Relaxed structures from a DFT study of the ligand transfer Cl* + HCOOH → HCOO* + HCl, which hands HCOO to a top Ni atom (originally bonded to 5 Cl) on NiCl2(10-14)

They can include metastable forms and reference structures, such as a clean host or a free molecule. Learned potentials proposed many of the starting structures, and made any amorphous part.

A slab (CCl48H2Ni24O2, net moment 48 μB), relaxed in r2SCAN+rVV10 with the first 18 atoms held:
77
Lattice="12.4831 0 0 -4.6805 11.5724 0 0 0 25" pbc="T T F"
Cl 9.55 1.821 6
Cl 6.689 3.749 6
Cl 3.828 5.678 6
Cl 0.968 7.607 6
Cl -1.893 9.536 6
Cl 7.73 11.464 6
Cl 4.924 1.132 6.312
Cl 2.064 3.06 6.312
Cl -0.797 4.989 6.312
Cl 8.825 6.918 6.312
Cl 5.965 8.847 6.312
Cl 3.104 10.775 6.312
Ni 7.295 1.563 6.384
Ni 4.435 3.492 6.384
Ni 1.574 5.42 6.384
Ni -1.287 7.349 6.384
Ni 8.336 9.278 6.384
Ni 5.475 11.207 6.384
Ni 4.861 1.04 8.718
Cl 7.222 1.455 8.7
Ni 2.003 2.97 8.722
Cl 4.36 3.382 8.7
Ni -0.858 4.897 8.716
Cl 1.501 5.311 8.7
Ni 8.766 6.833 8.719
Cl -1.359 7.24 8.7
Ni 5.908 8.763 8.721
Cl 8.264 9.174 8.703
Ni 3.048 10.688 8.719
Cl 5.406 11.102 8.703
Cl 2.506 0.643 8.767
Cl -0.345 2.565 8.762
Cl 9.272 4.502 8.752
Cl 6.416 6.434 8.753
Cl 3.559 8.359 8.754
Cl 0.699 10.284 8.751
Cl 4.827 0.975 11.101
Cl 1.963 2.916 11.114
Ni 9.229 4.44 11.141
Cl -0.905 4.842 11.101
Ni 6.371 6.369 11.143
Cl 8.718 6.767 11.109
Ni 3.515 8.294 11.144
Cl 5.863 8.694 11.113
Ni 0.655 10.219 11.141
Cl 3.003 10.619 11.11
Ni 2.467 0.579 11.16
Cl 9.735 2.104 11.17
Ni -0.385 2.506 11.152
Cl 6.867 4.028 11.163
Cl 4.015 5.951 11.168
Cl 1.16 7.873 11.166
Cl -1.695 9.808 11.162
Cl 0.121 0.185 11.283
Ni 9.638 2 13.481
Ni 6.793 3.924 13.479
Ni 3.948 5.854 13.486
Ni 1.086 7.769 13.479
Ni -1.762 9.692 13.475
Cl 2.507 0.508 13.553
Cl -0.463 2.525 13.554
Cl 9.153 4.358 13.556
Cl 6.31 6.28 13.558
Cl 3.456 8.202 13.558
Cl 0.608 10.12 13.556
Ni 0.092 0.127 13.721
Cl 8.491 9.438 13.847
Cl 7.382 1.737 13.86
Cl 4.537 3.665 13.882
Cl 1.697 5.577 13.888
Cl -1.162 7.5 13.867
Cl 5.571 11.42 13.884
H 1.226 2.429 15.209
O 0.273 0.294 15.756
O 1.331 2.258 16.166
C 0.797 1.109 16.495
H 0.868 0.93 17.572

A slab (CCl48H2Ni24O2, net moment 48 μB), relaxed in r2SCAN+rVV10 with the first 18 atoms held:
77
Lattice="12.4831 0 0 -4.6805 11.5724 0 0 0 25" pbc="T T F"
Cl 9.55 1.821 6
Cl 6.689 3.749 6
Cl 3.828 5.678 6
Cl 0.968 7.607 6
Cl -1.893 9.536 6
Cl 7.73 11.464 6
Cl 4.924 1.132 6.312
Cl 2.064 3.06 6.312
Cl -0.797 4.989 6.312
Cl 8.825 6.918 6.312
Cl 5.965 8.847 6.312
Cl 3.104 10.775 6.312
Ni 7.295 1.563 6.384
Ni 4.435 3.492 6.384
Ni 1.574 5.42 6.384
Ni -1.287 7.349 6.384
Ni 8.336 9.278 6.384
Ni 5.475 11.207 6.384
Ni 4.862 1.043 8.716
Cl 7.223 1.457 8.701
Ni 2.005 2.973 8.719
Cl 4.364 3.384 8.701
Ni -0.856 4.899 8.717
Cl 1.501 5.314 8.701
Ni 8.769 6.835 8.718
Cl -1.356 7.243 8.701
Ni 5.91 8.766 8.72
Cl 8.268 9.175 8.703
Ni 3.049 10.692 8.718
Cl 5.408 11.104 8.703
Cl 2.508 0.644 8.76
Cl -0.343 2.567 8.764
Cl 9.276 4.505 8.752
Cl 6.417 6.435 8.756
Cl 3.558 8.363 8.757
Cl 0.697 10.288 8.754
Cl 4.825 0.977 11.102
Cl 1.968 2.915 11.112
Ni 9.231 4.439 11.14
Cl -0.903 4.841 11.103
Ni 6.372 6.369 11.142
Cl 8.722 6.766 11.11
Ni 3.515 8.296 11.141
Cl 5.864 8.695 11.112
Ni 0.654 10.222 11.14
Cl 3.004 10.622 11.11
Ni 2.466 0.583 11.151
Cl 9.733 2.105 11.163
Ni -0.385 2.505 11.155
Cl 6.868 4.026 11.162
Cl 4.012 5.952 11.167
Cl 1.155 7.879 11.163
Cl -1.702 9.815 11.167
Cl 0.124 0.183 11.273
Ni 9.645 1.996 13.471
Ni 6.795 3.917 13.477
Ni 3.945 5.852 13.482
Ni 1.085 7.767 13.478
Ni -1.765 9.686 13.476
Cl 2.505 0.518 13.552
Cl -0.461 2.514 13.55
Cl 9.155 4.355 13.555
Cl 6.309 6.277 13.554
Cl 3.454 8.204 13.553
Cl 0.603 10.12 13.555
Ni 0.09 0.135 13.718
Cl 7.387 1.733 13.859
Cl 4.535 3.662 13.89
Cl 1.694 5.58 13.888
Cl -1.162 7.495 13.863
Cl 8.492 9.449 13.872
Cl 5.575 11.411 13.856
H 1.649 2.186 15.185
O 0.21 0.35 15.76
O 1.531 2.152 16.154
C 0.758 1.151 16.497
H 0.638 1.095 17.583

A slab (CCl48H2Ni24O2, net moment 48 μB), relaxed in r2SCAN+rVV10 with the first 18 atoms held:
77
Lattice="12.4831 0 0 -4.6805 11.5724 0 0 0 25" pbc="T T F"
Cl 9.55 1.821 6
Cl 6.689 3.749 6
Cl 3.828 5.678 6
Cl 0.968 7.607 6
Cl -1.893 9.536 6
Cl 7.73 11.464 6
Cl 4.924 1.132 6.312
Cl 2.064 3.06 6.312
Cl -0.797 4.989 6.312
Cl 8.825 6.918 6.312
Cl 5.965 8.847 6.312
Cl 3.104 10.775 6.312
Ni 7.295 1.563 6.384
Ni 4.435 3.492 6.384
Ni 1.574 5.42 6.384
Ni -1.287 7.349 6.384
Ni 8.336 9.278 6.384
Ni 5.475 11.207 6.384
Ni 4.86 1.041 8.718
Cl 7.221 1.455 8.7
Ni 2.002 2.969 8.725
Cl 4.359 3.383 8.7
Ni -0.857 4.896 8.718
Cl 1.501 5.31 8.7
Ni 8.767 6.833 8.719
Cl -1.359 7.24 8.7
Ni 5.909 8.763 8.721
Cl 8.264 9.174 8.702
Ni 3.048 10.689 8.719
Cl 5.406 11.101 8.702
Cl 2.507 0.643 8.765
Cl -0.344 2.565 8.764
Cl 9.273 4.503 8.751
Cl 6.416 6.434 8.754
Cl 3.56 8.36 8.754
Cl 0.698 10.285 8.751
Cl 4.826 0.977 11.102
Cl 1.963 2.913 11.117
Ni 9.23 4.441 11.14
Cl -0.905 4.84 11.103
Ni 6.373 6.371 11.143
Cl 8.72 6.768 11.109
Ni 3.517 8.297 11.143
Cl 5.863 8.696 11.112
Ni 0.656 10.222 11.14
Cl 3.004 10.621 11.11
Ni 2.466 0.579 11.159
Cl 9.729 2.105 11.163
Ni -0.388 2.504 11.159
Cl 6.867 4.03 11.166
Cl 4.015 5.954 11.17
Cl 1.162 7.877 11.167
Cl -1.696 9.809 11.162
Cl 0.121 0.179 11.273
Ni 9.651 2.001 13.476
Ni 6.799 3.927 13.481
Ni 3.95 5.857 13.487
Ni 1.09 7.773 13.48
Ni -1.763 9.696 13.475
Cl 2.499 0.504 13.554
Cl -0.471 2.504 13.556
Cl 9.158 4.362 13.556
Cl 6.312 6.285 13.559
Cl 3.461 8.208 13.559
Cl 0.61 10.125 13.556
Ni 0.082 0.122 13.698
Cl 7.393 1.742 13.87
Cl 4.543 3.67 13.891
Cl 1.7 5.585 13.893
Cl -1.158 7.505 13.871
Cl 8.49 9.435 13.862
Cl 5.561 11.408 13.866
O 0.23 0.334 15.748
H 1.367 2.037 15.787
C 0.834 1.234 16.301
O 0.911 1.339 17.613
H 0.419 0.598 18.004

A slab (CCl47HNi24O2, net moment 48 μB), relaxed in r2SCAN+rVV10 with the first 18 atoms held:
75
Lattice="12.4831 0 0 -4.6805 11.5724 0 0 0 25" pbc="T T F"
Cl 9.55 1.821 6
Cl 6.689 3.749 6
Cl 3.828 5.678 6
Cl 0.968 7.607 6
Cl -1.893 9.536 6
Cl 7.73 11.464 6
Cl 4.924 1.132 6.312
Cl 2.064 3.06 6.312
Cl -0.797 4.989 6.312
Cl 8.825 6.918 6.312
Cl 5.965 8.847 6.312
Cl 3.104 10.775 6.312
Ni 7.295 1.563 6.384
Ni 4.435 3.492 6.384
Ni 1.574 5.42 6.384
Ni -1.287 7.349 6.384
Ni 8.336 9.278 6.384
Ni 5.475 11.207 6.384
Ni 4.863 1.045 8.726
Cl 7.224 1.455 8.703
Ni 2.008 2.974 8.726
Cl 4.366 3.385 8.703
Cl 9.273 4.495 8.745
Ni -0.856 4.9 8.713
Cl 1.503 5.314 8.701
Ni 8.762 6.829 8.713
Cl -1.362 7.241 8.699
Ni 5.903 8.759 8.719
Cl 8.259 9.169 8.703
Ni 3.046 10.69 8.722
Cl 5.404 11.1 8.702
Cl 2.516 0.651 8.77
Cl -0.34 2.573 8.759
Cl 6.41 6.427 8.755
Cl 3.554 8.361 8.753
Cl 0.699 10.292 8.757
Cl 4.822 0.976 11.123
Cl 1.969 2.916 11.122
Ni 9.229 4.434 11.126
Cl -0.91 4.843 11.097
Ni 6.368 6.36 11.142
Cl 8.715 6.757 11.099
Ni 3.507 8.289 11.143
Cl 5.852 8.69 11.111
Cl -1.699 9.812 11.138
Ni 0.648 10.219 11.148
Cl 3.001 10.618 11.119
Cl 0.114 0.194 11.209
Ni 2.469 0.58 11.171
Cl 9.739 2.081 11.17
Ni -0.379 2.516 11.152
Cl 6.873 4.011 11.169
Cl 4.011 5.947 11.167
Cl 1.155 7.876 11.16
Ni -1.829 9.669 13.444
Ni 9.687 2.055 13.473
Cl -0.452 2.495 13.547
Ni 6.806 3.917 13.488
Cl 9.167 4.379 13.538
Ni 3.94 5.836 13.483
Ni 1.065 7.764 13.476
Ni 0.028 0.089 13.581
Cl 2.406 0.448 13.587
Cl 6.307 6.269 13.551
Cl 3.451 8.203 13.559
Cl 0.571 10.109 13.556
Cl 8.389 9.38 13.666
Cl -1.192 7.488 13.832
O 10.348 0.151 13.886
Cl 7.463 1.731 13.918
Cl 4.558 3.646 13.872
Cl 1.689 5.583 13.866
C 10.627 0.015 15.142
O 7.124 11.524 15.517
H 5.118 11.537 15.861
